Relaxed structures: P42/nmc HfO2(101) on R-3m Bi2Se3(0001)

2 cells of HfO2(101) on 3 of Bi2Se3(0001), with [1-1-1] along [10-10]; the film is strained by +0.8% and −0.7% in the plane and +0.4% along its normal. The learned potential PET-MAD placed the film on the substrate, for up to three pairs of terminations. DFT then relaxed up to 6 Å on each side of the interface, with the rest of the substrate held and the rest of the film rigid, and the same atoms of each slab alone.

The strained slab of P42/nmc HfO2(101) alone (28 Hf and 56 O atoms), relaxed in r2SCAN+rVV10:
84
Lattice="0 7.1838 0 -6.2213 -3.5919 0 0 0 33.6" pbc="T T F"
O -5.166 -0.195 7.111
O -2.163 1.444 7.217
O -5.21 2.989 7.42
O -2.104 4.738 7.388
Hf -3.159 3.053 8.02
Hf -0.056 4.822 8.037
Hf -3.308 -0.504 8.086
Hf -0.179 1.166 8.141
O -4.399 -2.104 8.706
O -1.261 -0.414 8.715
O -0.909 2.941 8.904
O -4.098 1.164 8.968
O -3.183 3.265 10.056
O -0.126 4.999 10.114
O -0.007 1.034 10.346
O -3.11 -0.727 10.374
Hf -4.235 -2.383 10.95
Hf -1.138 -0.611 10.962
Hf -4.223 1.197 11.001
Hf -1.106 3.018 10.958
O -5.346 -0.431 11.569
O -2.239 1.4 11.565
O -5.089 2.858 11.839
O -2.004 4.643 11.85
O -4.276 -2.231 13.028
O -1.166 -0.435 13.028
O -4.063 0.984 13.328
O -0.953 2.78 13.328
Hf -5.205 -0.63 13.92
Hf -2.095 1.166 13.92
Hf -5.196 2.95 13.906
Hf -2.085 4.746 13.906
O -3.229 3.136 14.505
O -0.119 4.932 14.505
O -6.123 -2.631 14.799
O -3.013 -0.835 14.799
O -5.283 -0.487 15.972
O -2.172 1.309 15.972
O -5.07 2.728 16.272
O -1.96 4.524 16.272
Hf -6.202 -2.49 16.851
Hf -3.092 -0.694 16.851
Hf -6.212 1.114 16.864
Hf -3.102 2.91 16.864
O -4.236 -2.304 17.449
O -1.125 -0.508 17.449
O -4.019 0.909 17.743
O -0.909 2.705 17.743
O -3.179 3.053 18.916
O -0.069 4.849 18.916
O -6.077 -2.712 19.216
O -2.966 -0.916 19.216
Hf -4.099 1.05 19.794
Hf -0.988 2.846 19.794
Hf -4.108 4.654 19.808
Hf -0.998 6.45 19.808
O -5.243 -0.56 20.393
O -2.132 1.236 20.393
O -5.026 2.653 20.687
O -1.915 4.449 20.687
O -4.172 4.765 21.867
O -1.062 6.561 21.867
O -3.971 0.827 22.145
O -0.86 2.623 22.145
Hf -5.103 -0.806 22.729
Hf -1.992 0.99 22.729
Hf -5.107 2.793 22.763
Hf -1.996 4.589 22.763
O -3.118 2.946 23.365
O -0.007 4.742 23.365
O -6.044 -2.776 23.624
O -2.934 -0.981 23.624
O -5.175 -0.696 24.772
O -2.065 1.1 24.772
O -4.965 2.559 25.008
O -1.855 4.355 25.008
Hf -6.086 0.93 25.6
Hf -2.975 2.726 25.6
Hf -6.14 -2.615 25.687
Hf -3.03 -0.819 25.687
O -4.105 4.651 26.314
O -0.994 6.447 26.314
O -3.976 0.791 26.532
O -0.866 2.587 26.532
